Relaxed surfaces of InTi3N2 (P63/mmc)

Miller indices refer to the conventional cell with roughly a = 3.1 Å, c = 18.8 Å. A slab's termination, or an adsorbate's site, needn't be the most stable one. Unless it was free, the lattice is the bulk crystal's, which may come from another functional.

A (0001) slab (4 In, 8 N and 12 Ti atoms), relaxed in r2SCAN:
24
Lattice="3.0545 0 0 0 5.2905 0 0 0 33.5239" pbc="T T F"
In 0 0.746 7.378
Ti 0 3.442 9.74
Ti 1.527 0.826 9.789
N 1.527 4.32 10.789
N 0 1.712 10.855
Ti 1.527 2.584 12.068
Ti 0 5.216 12.053
N 1.527 0.814 13.302
N 0 3.461 13.303
Ti 0 1.697 14.358
Ti 1.527 4.344 14.357
In 1.527 2.577 16.761
In 0 5.222 16.763
Ti 0 1.699 19.167
Ti 1.527 4.342 19.166
N 1.527 0.816 20.221
N 0 3.459 20.222
Ti 1.527 2.571 21.47
Ti 0 5.229 21.456
N 0 1.675 22.735
N 1.527 4.357 22.669
Ti 0 3.472 23.734
Ti 1.527 0.797 23.783
In 1.527 3.391 26.146

A (10-12) slab (10 In, 20 N and 30 Ti atoms), relaxed in r2SCAN:
60
Lattice="3.0545 0 0 0 19.5532 0 0 0 29.5296" pbc="T T F"
Ti 1.527 6.528 7.661
In 1.527 3.628 8.135
N 0 7.442 8.519
Ti 0 1.148 8.824
N 1.527 19.442 9.171
Ti 1.527 8.161 9.811
Ti 0 5.752 9.865
Ti 0 18.158 9.876
N 1.527 16.681 10.224
In 1.527 12.939 10.649
Ti 0 15.503 10.762
In 0 3.098 10.927
N 0 9.214 10.853
N 1.527 6.59 11.078
Ti 1.527 0.579 11.222
N 0 18.837 11.792
Ti 1.527 10.022 11.865
Ti 0 7.551 12.267
Ti 1.527 17.428 12.309
Ti 1.527 5.123 12.468
N 0 15.991 12.732
In 0 12.166 13.28
Ti 1.527 14.696 13.262
N 1.527 8.578 13.356
In 1.527 2.37 13.577
N 0 5.907 13.622
Ti 0 19.412 13.755
N 1.527 18.138 14.303
Ti 0 9.393 14.492
Ti 1.527 6.914 14.765
Ti 0 16.69 14.765
Ti 0 4.434 15.038
N 1.527 15.242 15.226
Ti 0 13.969 15.774
N 0 7.92 15.908
In 1.527 11.458 15.953
In 0 1.662 16.25
N 1.527 5.249 16.174
Ti 1.527 18.684 16.267
N 0 17.39 16.797
Ti 1.527 8.704 17.062
Ti 1.527 15.952 17.22
Ti 0 6.277 17.263
Ti 1.527 3.806 17.665
N 0 14.544 17.738
Ti 1.527 13.248 18.307
N 1.527 7.238 18.451
In 0 10.729 18.603
N 0 4.613 18.677
Ti 0 17.878 18.768
In 1.527 0.888 18.881
N 1.527 16.699 19.305
Ti 1.527 5.666 19.718
Ti 0 8.075 19.664
Ti 0 15.223 19.653
N 1.527 13.939 20.359
Ti 0 12.68 20.706
N 0 6.385 21.011
In 1.527 10.199 21.395
Ti 1.527 7.299 21.869

A (10-10) slab (8 In, 16 N and 24 Ti atoms), relaxed in r2SCAN with the first 24 atoms held:
48
Lattice="3.0545 0 0 0 18.8239 0 0 0 27.9264" pbc="T T F"
N 1.527 1.24 11.759
N 1.527 8.172 11.759
Ti 1.527 11.718 11.759
Ti 1.527 16.518 11.759
Ti 0 0 12.641
In 0 4.706 12.641
Ti 0 9.412 12.641
In 0 14.118 12.641
Ti 1.527 2.306 13.522
Ti 1.527 7.106 13.522
N 1.527 10.652 13.522
N 1.527 17.584 13.522
N 0 1.24 14.404
N 0 8.172 14.404
Ti 0 11.718 14.404
Ti 0 16.518 14.404
Ti 1.527 0 15.286
In 1.527 4.706 15.286
Ti 1.527 9.412 15.286
In 1.527 14.118 15.286
Ti 0 2.306 16.168
Ti 0 7.106 16.168
N 0 10.652 16.168
N 0 17.584 16.168
In 0 4.706 7.274
Ti 1.527 2.255 8.436
Ti 1.527 7.157 8.436
N 0 1.108 9.096
N 0 8.304 9.096
In 1.527 4.706 9.956
Ti 1.527 0.035 10.128
Ti 1.527 9.377 10.128
Ti 0 2.34 10.872
Ti 0 7.072 10.872
N 0 10.726 10.889
N 0 17.51 10.889
N 1.527 1.314 17.037
N 1.527 8.098 17.037
Ti 1.527 11.752 17.055
Ti 1.527 16.484 17.055
Ti 0 9.447 17.798
Ti 0 18.789 17.798
In 0 14.118 17.97
N 1.527 10.52 18.83
N 1.527 17.716 18.83
Ti 0 11.666 19.49
Ti 0 16.569 19.49
In 1.527 14.118 20.652

A (10-18) slab (12 In, 24 N and 36 Ti atoms), relaxed in r2SCAN:
72
Lattice="3.0545 0 0 0 28.3227 0 0 0 24.7333" pbc="T T F"
Ti 0 6.137 7.486
Ti 0 13.576 7.543
N 1.527 14.86 7.591
In 0 24.07 7.64
In 0 9.513 7.704
N 0 4.304 7.912
Ti 0 16.328 8.054
N 1.527 17.801 8.111
N 0 0.316 8.524
Ti 0 2.309 8.458
Ti 0 19.053 8.481
Ti 0 26.749 8.745
Ti 1.527 4.525 9.209
Ti 1.527 11.588 9.155
In 1.527 21.633 9.168
N 0 12.954 9.416
In 1.527 7.494 9.64
N 1.527 2.505 9.75
Ti 1.527 14.428 9.781
Ti 1.527 0.421 9.984
N 1.527 26.618 10.044
N 0 15.9 10.065
Ti 1.527 17.293 10.214
Ti 1.527 24.531 10.23
Ti 0 9.657 10.927
N 1.527 11.014 11.128
Ti 0 2.557 11.152
In 0 19.63 11.246
N 0 0.545 11.52
Ti 0 12.477 11.484
In 0 5.478 11.579
N 0 24.574 11.621
Ti 0 26.72 11.593
Ti 0 22.516 11.81
N 1.527 13.961 11.856
Ti 0 15.33 12.017
Ti 1.527 7.715 12.717
Ti 1.527 0.529 12.923
N 0 9.084 12.877
Ti 1.527 24.648 13.14
N 1.527 26.794 13.112
Ti 1.527 10.568 13.25
In 1.527 17.567 13.154
N 1.527 22.5 13.213
In 1.527 3.415 13.487
N 0 12.031 13.606
Ti 1.527 20.488 13.582
Ti 1.527 13.388 13.806
Ti 0 5.752 14.52
Ti 0 26.837 14.503
N 1.527 7.145 14.668
Ti 0 22.624 14.749
N 0 24.75 14.689
Ti 0 8.618 14.952
N 0 20.54 14.984
In 0 15.551 15.093
N 1.527 10.091 15.317
Ti 0 18.52 15.524
In 0 1.412 15.566
Ti 0 11.457 15.578
Ti 1.527 24.619 15.989
N 1.527 22.729 16.209
Ti 1.527 3.992 16.253
Ti 1.527 20.736 16.275
N 0 5.244 16.622
Ti 1.527 6.717 16.68
N 1.527 18.741 16.822
In 1.527 13.532 17.03
N 0 8.185 17.142
In 1.527 27.298 17.094
Ti 1.527 9.469 17.191
Ti 1.527 16.908 17.248

A (10-11) slab (8 In, 16 N and 24 Ti atoms), relaxed in r2SCAN with the first 21 atoms held:
48
Lattice="3.0545 0 0 1.5272 19.0089 0 0 0 27.9002" pbc="T T F"
N 3.054 10.058 11.67
Ti 1.527 18.273 11.934
N 1.527 7.479 12.198
In 3.054 3.924 12.589
N 3.054 16.922 12.635
Ti 1.527 10.99 12.692
Ti 1.527 1.424 13.128
Ti 3.054 8.584 13.244
Ti 1.527 15.744 13.36
Ti 1.527 6.178 13.796
N 3.054 0.247 13.853
In 3.054 13.244 13.899
N 1.527 9.69 14.29
Ti 3.054 17.905 14.554
N 3.054 7.11 14.818
In 1.527 3.556 15.209
Ti 3.054 10.622 15.311
N 1.527 16.554 15.254
Ti 3.054 1.056 15.748
Ti 1.527 8.216 15.863
Ti 3.054 15.376 15.979
In 3.054 4.679 7.269
Ti 1.527 2.107 8.082
N 3.054 0.888 8.572
Ti 1.527 6.926 8.759
Ti 3.054 18.7 9.442
N 3.054 7.958 9.569
In 1.527 4.296 9.933
N 1.527 17.266 9.999
Ti 3.054 1.825 10.521
Ti 1.527 8.894 10.747
Ti 3.054 16.189 10.73
In 1.527 13.636 11.111
Ti 3.054 6.505 11.168
N 1.527 0.61 11.257
Ti 3.054 5.86 16.406
N 3.054 18.976 16.473
In 1.527 12.867 16.594
N 3.054 9.334 16.882
Ti 1.527 17.539 17.039
N 1.527 6.694 17.413
N 3.054 16.343 17.911
Ti 1.527 10.33 17.983
Ti 3.054 7.909 18.318
Ti 1.527 15.124 18.414
In 3.054 12.699 19.4
N 1.527 8.791 19.509
Ti 3.054 9.828 20.232

A (20-23) slab (16 In, 32 N and 48 Ti atoms), relaxed in r2SCAN with the first 46 atoms held:
96
Lattice="3.0545 0 0 1.5272 38.4751 0 0 0 28.2254" pbc="T T F"
Ti 1.527 10.556 11.752
In 3.054 32.233 11.816
N 1.527 28.661 11.964
Ti 3.054 8.118 12.14
N 3.054 16.478 12.099
N 1.527 38.234 12.18
N 3.054 26.051 12.315
Ti 1.527 5.68 12.527
In 1.527 22.478 12.463
Ti 1.527 15.254 12.742
Ti 3.054 19.948 12.831
Ti 3.054 36.838 12.787
Ti 3.054 29.521 13.047
In 3.054 12.723 13.11
N 1.527 9.15 13.258
Ti 1.527 27.083 13.434
N 1.527 35.443 13.394
N 1.527 18.723 13.474
N 3.054 6.541 13.609
In 1.527 2.968 13.757
Ti 3.054 24.645 13.821
Ti 3.054 34.218 14.037
Ti 3.054 0.437 14.125
Ti 3.054 17.328 14.081
Ti 3.054 10.011 14.341
In 1.527 31.688 14.404
N 3.054 28.115 14.552
Ti 1.527 7.573 14.728
N 1.527 15.932 14.688
N 3.054 37.688 14.768
N 1.527 25.506 14.904
Ti 3.054 5.135 15.115
In 3.054 21.933 15.052
Ti 3.054 14.708 15.331
Ti 1.527 19.402 15.419
Ti 1.527 36.293 15.375
Ti 1.527 28.975 15.635
In 1.527 12.178 15.699
N 3.054 8.605 15.847
Ti 3.054 26.537 16.022
N 3.054 34.897 15.982
N 3.054 18.178 16.062
N 1.527 5.995 16.198
In 3.054 2.422 16.346
Ti 1.527 24.099 16.409
Ti 1.527 33.673 16.625
Ti 1.527 6.838 7.674
In 1.527 3.916 8.301
N 3.054 7.819 8.471
Ti 3.054 25.76 8.954
Ti 3.054 1.432 9.121
N 1.527 0.185 9.541
In 3.054 22.86 9.637
Ti 1.527 8.616 9.721
N 1.527 26.739 9.745
Ti 3.054 6.175 9.883
Ti 1.527 37.412 10.329
Ti 1.527 20.395 10.427
N 3.054 9.768 10.704
N 3.054 19.147 10.831
N 3.054 35.94 10.793
N 1.527 7.084 11.049
Ti 3.054 27.569 10.994
In 3.054 3.548 11.091
Ti 1.527 25.114 11.175
Ti 1.527 1.017 11.537
Ti 1.527 34.822 11.459
Ti 1.527 17.887 11.625
Ti 1.527 16.763 16.614
Ti 3.054 38.313 16.701
Ti 1.527 9.504 16.939
N 1.527 27.576 17.113
In 3.054 31.123 17.07
Ti 3.054 7.093 17.199
N 3.054 15.392 17.242
N 3.054 24.944 17.435
N 1.527 37.199 17.37
In 1.527 21.344 17.812
Ti 3.054 35.73 17.839
Ti 1.527 14.124 17.896
Ti 3.054 18.766 18.001
In 3.054 11.622 18.322
Ti 3.054 28.49 18.277
N 1.527 7.947 18.438
Ti 1.527 26.045 18.441
N 1.527 17.642 18.647
N 1.527 34.484 18.627
Ti 3.054 33.235 19.043
Ti 3.054 16.181 19.109
Ti 3.054 8.921 19.315
N 3.054 26.854 19.69
N 1.527 14.933 19.902
In 1.527 30.75 19.863
Ti 3.054 13.685 20.311
Ti 1.527 27.833 20.488
In 1.527 11.063 20.954

A (10-14) slab (10 In, 20 N and 30 Ti atoms), relaxed in r2SCAN:
60
Lattice="3.0545 0 0 0 21.5939 0 0 0 25.7828" pbc="T T F"
N 1.527 8.649 7.463
Ti 0 4.445 7.995
In 0 12.477 8.017
In 0 1.48 8.064
N 0 19.166 8.135
Ti 1.527 20.475 8.11
Ti 1.527 6.925 8.312
Ti 0 9.329 8.343
N 0 16.224 8.486
Ti 1.527 17.746 8.507
Ti 1.527 14.949 8.718
N 1.527 4.917 9.186
N 0 7.553 9.592
Ti 1.527 3.138 10.233
Ti 0 19.331 10.291
In 1.527 11.056 10.361
N 1.527 17.934 10.531
In 1.527 0.277 10.611
Ti 0 5.573 10.558
Ti 0 16.434 10.69
N 1.527 14.931 10.751
Ti 1.527 8.056 10.882
Ti 0 13.544 10.953
N 0 3.639 11.526
N 1.527 6.268 11.93
Ti 0 1.889 12.584
Ti 1.527 18.011 12.576
In 0 9.714 12.792
N 0 16.635 12.796
Ti 1.527 4.316 12.891
Ti 1.527 15.113 12.891
N 0 13.591 12.986
In 0 20.512 12.991
Ti 0 6.743 13.198
Ti 1.527 12.215 13.207
N 1.527 2.364 13.853
N 0 4.993 14.257
Ti 0 16.682 14.83
Ti 1.527 0.576 14.901
N 1.527 15.294 15.032
Ti 0 13.792 15.093
Ti 0 3.059 15.225
In 1.527 8.355 15.172
N 1.527 12.292 15.252
In 1.527 19.17 15.422
Ti 0 10.895 15.492
Ti 1.527 5.494 15.55
N 0 1.079 16.191
N 1.527 3.715 16.596
Ti 1.527 15.277 17.065
Ti 1.527 12.48 17.276
N 0 14.002 17.297
Ti 0 20.897 17.44
Ti 1.527 1.708 17.47
N 0 11.06 17.648
In 0 7.152 17.718
Ti 1.527 9.751 17.673
Ti 0 4.187 17.788
In 0 17.749 17.765
N 1.527 21.577 18.32

A (20-21) slab (16 In, 32 N and 48 Ti atoms), relaxed in r2SCAN with the first 51 atoms held:
96
Lattice="3.0545 0 0 1.5272 37.7406 0 0 0 28.8251" pbc="T T F"
In 3.054 4.324 11.58
N 1.527 19.706 11.777
Ti 3.054 9.018 11.91
N 3.054 36.071 12.043
In 3.054 13.712 12.239
Ti 1.527 1.867 12.291
N 1.527 26.62 12.262
Ti 1.527 30.157 12.511
Ti 1.527 6.656 12.628
Ti 3.054 18.407 12.569
Ti 1.527 34.946 12.847
N 1.527 10.193 12.876
In 3.054 23.101 12.899
N 3.054 0.743 13.096
Ti 3.054 27.796 13.229
N 1.527 17.108 13.362
N 3.054 7.657 13.582
Ti 1.527 20.645 13.61
In 3.054 32.49 13.559
Ti 3.054 11.194 13.83
Ti 1.527 25.434 13.947
Ti 3.054 37.184 13.889
In 1.527 4.138 14.218
Ti 3.054 15.983 14.167
N 1.527 28.971 14.195
N 3.054 19.52 14.415
Ti 1.527 8.833 14.548
N 1.527 35.885 14.681
Ti 3.054 1.682 14.93
In 1.527 13.527 14.878
N 3.054 26.435 14.901
Ti 3.054 29.972 15.15
Ti 1.527 18.221 15.208
Ti 3.054 6.471 15.266
N 3.054 10.008 15.515
In 1.527 22.916 15.538
Ti 3.054 34.761 15.486
N 1.527 0.557 15.735
Ti 1.527 27.61 15.868
N 3.054 16.922 16.001
N 1.527 7.472 16.221
Ti 3.054 20.46 16.249
In 1.527 32.305 16.198
Ti 1.527 11.009 16.469
Ti 1.527 36.999 16.527
Ti 3.054 25.248 16.586
Ti 1.527 15.798 16.806
N 3.054 28.786 16.834
In 3.054 3.953 16.857
N 1.527 19.335 17.054
Ti 3.054 8.647 17.187
In 3.054 23.495 7.543
Ti 1.527 7.105 7.672
N 3.054 8.19 8.32
Ti 1.527 20.974 8.526
In 1.527 4.317 8.732
Ti 1.527 25.848 8.875
N 3.054 19.786 9.098
Ti 1.527 9.152 9.443
N 3.054 26.943 9.615
Ti 3.054 1.983 9.848
Ti 3.054 6.756 9.95
Ti 1.527 18.649 10.049
In 1.527 23.297 10.222
N 3.054 10.428 10.258
N 1.527 0.802 10.421
N 3.054 17.254 10.715
Ti 1.527 27.939 10.721
N 1.527 7.832 10.975
Ti 3.054 20.871 10.969
Ti 1.527 11.333 11.206
Ti 3.054 25.587 11.301
Ti 1.527 37.402 11.38
Ti 1.527 16.235 11.527
N 3.054 29.23 11.574
N 3.054 35.707 17.297
In 3.054 13.341 17.548
N 1.527 26.177 17.522
Ti 1.527 1.434 17.57
Ti 3.054 18 17.721
Ti 1.527 29.82 17.795
Ti 1.527 34.542 18.116
N 1.527 9.694 18.23
N 3.054 0.414 18.382
Ti 3.054 27.468 18.376
N 1.527 16.852 18.685
Ti 3.054 10.811 18.929
In 3.054 32.114 18.871
Ti 3.054 36.758 19.038
Ti 3.054 15.668 19.254
N 1.527 28.465 19.481
N 1.527 35.621 19.991
In 1.527 13.165 20.238
Ti 3.054 29.561 20.22
Ti 3.054 34.436 20.562
In 1.527 31.915 21.55
